Relaxed surfaces of Zr3V2CrAs3 (I4/mmm)

Miller indices refer to the conventional cell with roughly a = 3.7 Å, c = 41.9 Å. A slab's termination, or an adsorbate's site, needn't be the most stable one. Unless it was free, the lattice is the bulk crystal's, which may come from another functional.

A (001) slab (6 As, 2 Cr, 4 V and 6 Zr atoms), relaxed in PBEsol with the first 9 atoms held:
18
Lattice="3.7315 0 0 0 3.7315 0 0 0 33.62" pbc="T T F"
As 1.866 1.866 11.679
Zr 0 0 12.319
Zr 1.866 1.866 14.493
As 0 0 15.133
V 1.866 0 16.904
V 0 1.866 16.904
As 0 0 18.679
Zr 1.866 1.866 19.312
Zr 0 0 21.491
Zr 0 0 7.733
As 1.866 1.866 8.057
V 1.866 0 9.914
V 0 1.866 9.914
As 1.866 1.866 22.118
Cr 1.866 0 23.736
Cr 0 1.866 23.736
As 1.866 1.866 25.467
Zr 0 0 25.749

A (116) slab (30 As, 10 Cr, 20 V and 30 Zr atoms, net moment 0.3 μB), relaxed in PBEsol:
90
Lattice="5.2772 0 0 0 22.2543 0 0 0 26.133" pbc="T T F"
As 0.054 1.575 7.4
As 5.222 9.004 7.443
As 0.047 16.443 7.462
Zr 2.699 2.073 7.876
Zr 2.58 9.554 7.909
Zr 2.686 17 7.925
V 3.939 6.934 8.247
V 1.101 6.892 8.335
V 1.338 14.391 8.295
Cr 1.31 21.778 8.26
As 2.636 4.778 8.439
V 4.158 14.353 8.368
Cr 4.177 21.74 8.355
As 2.64 12.244 8.475
As 2.67 19.685 8.474
Zr 0.013 4.164 8.573
Zr 5.264 11.623 8.607
Zr 0.022 19.034 8.591
As 2.666 0.676 10.051
As 2.635 8.109 10.059
As 2.631 15.592 10.102
Zr 0.032 1.305 10.199
Zr 5.274 8.744 10.229
Zr 5.265 16.212 10.257
Cr 1.21 20.888 10.371
V 4.059 5.999 10.473
V 1.223 13.467 10.521
Cr 3.907 20.825 10.536
V 1.455 5.943 10.619
V 3.821 13.417 10.649
Zr 2.676 3.3 10.935
Zr 2.604 10.753 10.967
Zr 2.63 18.263 10.97
As 0.033 3.882 11.205
As 5.247 11.344 11.236
As 5.271 18.829 11.246
As 0.022 7.155 12.442
As 0.002 21.921 12.4
As 5.25 14.645 12.481
Zr 2.639 0.276 12.664
Zr 2.657 7.777 12.699
Zr 2.614 15.257 12.741
V 3.926 5.058 13.012
V 1.351 12.537 13.036
V 1.288 5.025 13.097
V 3.99 12.504 13.121
Cr 1.319 19.908 13.066
Cr 3.958 19.908 13.066
Zr 0.025 2.305 13.392
Zr 5.258 9.785 13.434
Zr 5.277 17.286 13.469
As 2.666 2.917 13.652
As 2.617 10.406 13.691
As 2.636 17.895 13.733
As 2.669 6.218 14.897
As 2.606 13.68 14.928
As 2.645 20.987 14.887
Zr 0.034 6.808 15.166
Zr 5.239 14.261 15.198
Zr 0.009 21.553 15.163
V 4.095 4.145 15.484
V 1.184 11.618 15.514
V 1.416 4.094 15.612
Cr 4.009 18.991 15.597
V 3.857 11.563 15.66
Cr 1.429 18.928 15.762
Zr 2.651 1.35 15.876
Zr 2.642 8.818 15.904
Zr 2.607 16.257 15.934
As 0.007 1.97 16.031
As 0.003 9.452 16.074
As 5.249 16.885 16.082
Zr 2.652 5.938 17.526
Zr 2.617 20.782 17.542
Zr 2.625 13.397 17.56
As 5.276 5.318 17.658
As 0.002 12.783 17.694
As 5.246 20.131 17.658
V 1.301 3.171 17.838
V 3.758 3.209 17.764
V 1.537 10.669 17.798
Cr 3.739 18.076 17.778
V 3.976 10.628 17.886
Cr 1.329 18.038 17.873
Zr 5.23 0.561 18.208
Zr 0.059 8.007 18.224
Zr 5.217 15.489 18.257
As 2.591 1.118 18.671
As 2.693 8.557 18.69
As 2.585 15.986 18.733

A (112) slab (24 As, 8 Cr, 16 V and 24 Zr atoms, net moment 0.6 μB), relaxed in PBEsol:
72
Lattice="5.2772 0 0 0 20.9656 0 0 0 25.0469" pbc="T T F"
As 0.033 1.727 7.51
V 1.465 13.86 7.761
Zr 2.676 2.309 7.868
As 2.659 5.061 7.921
Zr 0.023 4.458 8.103
V 3.391 13.829 8.062
As 2.655 8.541 8.309
Zr 0.012 9.106 8.617
As 5.254 11.888 8.595
Zr 2.624 11.262 8.811
Cr 1.275 20.906 8.816
As 5.247 15.588 9.002
Cr 4.184 20.879 8.966
As 2.65 18.928 9.341
Zr 2.611 16.166 9.362
V 1.375 6.669 9.477
V 3.911 6.66 9.516
Zr 5.276 18.31 9.649
V 1.393 13.591 10.146
As 2.648 1.441 10.304
Zr 0.019 2.084 10.294
V 4.116 13.564 10.377
Zr 2.652 4.16 10.552
As 0.012 4.804 10.69
Cr 1.198 20.481 10.989
As 0.011 8.228 11.071
Zr 2.653 8.892 11.084
Cr 3.826 20.447 11.245
Zr 0.014 11.023 11.294
As 2.646 11.671 11.41
As 2.642 15.188 11.801
Zr 0.007 15.86 11.836
V 1.378 6.365 12.123
Zr 2.629 18.002 12.072
V 4.012 6.352 12.232
As 5.271 18.674 12.299
As 0.006 0.963 12.748
V 1.265 13.285 12.815
V 3.899 13.272 12.924
Zr 2.649 1.636 12.975
Zr 5.27 3.777 13.21
As 2.635 4.45 13.246
As 2.631 7.966 13.637
Zr 5.264 8.614 13.753
Cr 1.452 20.155 13.802
Zr 2.624 10.745 13.963
As 5.266 11.409 13.976
Cr 4.079 20.122 14.057
As 5.266 14.833 14.357
Zr 2.625 15.477 14.495
V 1.161 6.073 14.67
As 2.629 18.197 14.742
Zr 5.258 17.553 14.753
V 3.884 6.046 14.901
Zr 0.001 1.327 15.398
V 1.366 12.977 15.531
V 3.902 12.969 15.57
As 2.627 0.71 15.706
Zr 2.667 3.471 15.684
As 0.03 4.05 16.045
Cr 1.093 19.724 16.081
Zr 2.653 8.375 16.236
Cr 4.002 19.697 16.231
Zr 5.265 10.531 16.43
As 0.023 7.749 16.452
As 2.622 11.096 16.738
Zr 5.254 15.179 16.944
V 1.886 5.808 16.985
As 2.618 14.576 17.126
Zr 2.601 17.329 17.179
V 3.812 5.777 17.286
As 5.244 17.91 17.537

A (114) slab (30 As, 10 Cr, 20 V and 30 Zr atoms, net moment 0.4 μB), relaxed in PBEsol with the first 36 atoms held:
90
Lattice="5.2772 0 0 2.6386 21.4579 0 0 0 27.7698" pbc="T T F"
Zr 2.639 9.836 11.586
V 1.319 5.067 11.737
V 3.958 5.067 11.737
As 5.277 10.456 11.743
As 5.277 21.142 11.732
Zr 5.277 0.297 11.888
Zr 2.639 2.409 12.423
As 5.277 3.022 12.579
As 5.277 13.893 12.615
Cr 3.958 19.187 12.597
Cr 6.597 19.187 12.597
Zr 2.639 14.507 12.771
Zr 5.277 16.619 13.307
As 5.277 6.459 13.451
V 3.958 11.848 13.457
V 6.597 11.848 13.457
As 2.639 17.231 13.462
Zr 2.639 7.079 13.608
Zr 5.277 9.187 14.143
V 1.319 4.418 14.294
V 3.958 4.418 14.294
As 2.639 9.807 14.301
As 2.639 20.494 14.29
Zr 5.277 21.106 14.445
Zr 5.277 1.76 14.981
As 2.639 2.373 15.137
As 2.639 13.244 15.173
Cr 3.958 18.538 15.155
Cr 6.597 18.538 15.155
Zr 5.277 13.858 15.328
Zr 2.639 15.97 15.864
As 2.639 5.81 16.009
V 3.958 11.199 16.015
V 6.597 11.199 16.015
As 5.277 16.582 16.02
Zr 5.277 6.43 16.166
As 5.216 15.206 7.445
Zr 2.576 15.795 7.852
As 2.608 18.504 8.235
As 5.261 7.713 8.27
Zr 5.245 17.923 8.36
V 3.95 13.193 8.485
V 6.384 13.173 8.54
Zr 2.624 8.316 8.672
As 2.604 11.072 8.91
As 5.266 0.403 9.087
Zr 5.251 10.461 9.104
Zr 2.626 0.841 9.433
V 1.217 5.741 9.351
V 4.023 5.741 9.353
As 2.629 3.631 9.763
Zr 5.269 3.053 9.949
Cr 3.853 19.854 9.985
Cr 6.667 19.857 9.978
As 2.614 14.567 10.129
Zr 5.256 15.215 10.239
Zr 2.624 17.296 10.739
V 3.993 12.496 10.82
V 6.664 12.474 10.907
As 5.267 17.939 10.942
As 2.633 7.122 10.969
Zr 5.273 7.768 11.061
Zr 2.63 8.498 16.694
V 4.038 3.82 16.831
As 5.266 9.141 16.779
As 5.236 19.823 16.838
V 1.356 3.794 16.923
Zr 2.594 20.482 17.047
Zr 2.601 1.105 17.537
As 5.241 1.744 17.625
Cr 3.671 17.925 17.679
Zr 2.622 13.144 17.798
Cr 6.48 17.872 17.888
As 5.261 12.574 17.983
Zr 5.283 15.287 18.304
V 1.367 10.504 18.404
V 3.838 10.509 18.4
Zr 2.599 5.841 18.642
As 5.227 5.252 18.829
As 2.662 15.686 18.801
Zr 5.251 7.975 19.091
V 3.727 3.184 19.2
V 1.273 3.158 19.26
As 2.611 8.558 19.496
Zr 5.253 20.02 19.482
Cr 4.277 17.43 19.766
As 2.641 19.418 19.769
Cr 6.53 17.39 19.906
Zr 5.192 0.641 19.958
As 2.557 1.236 20.35
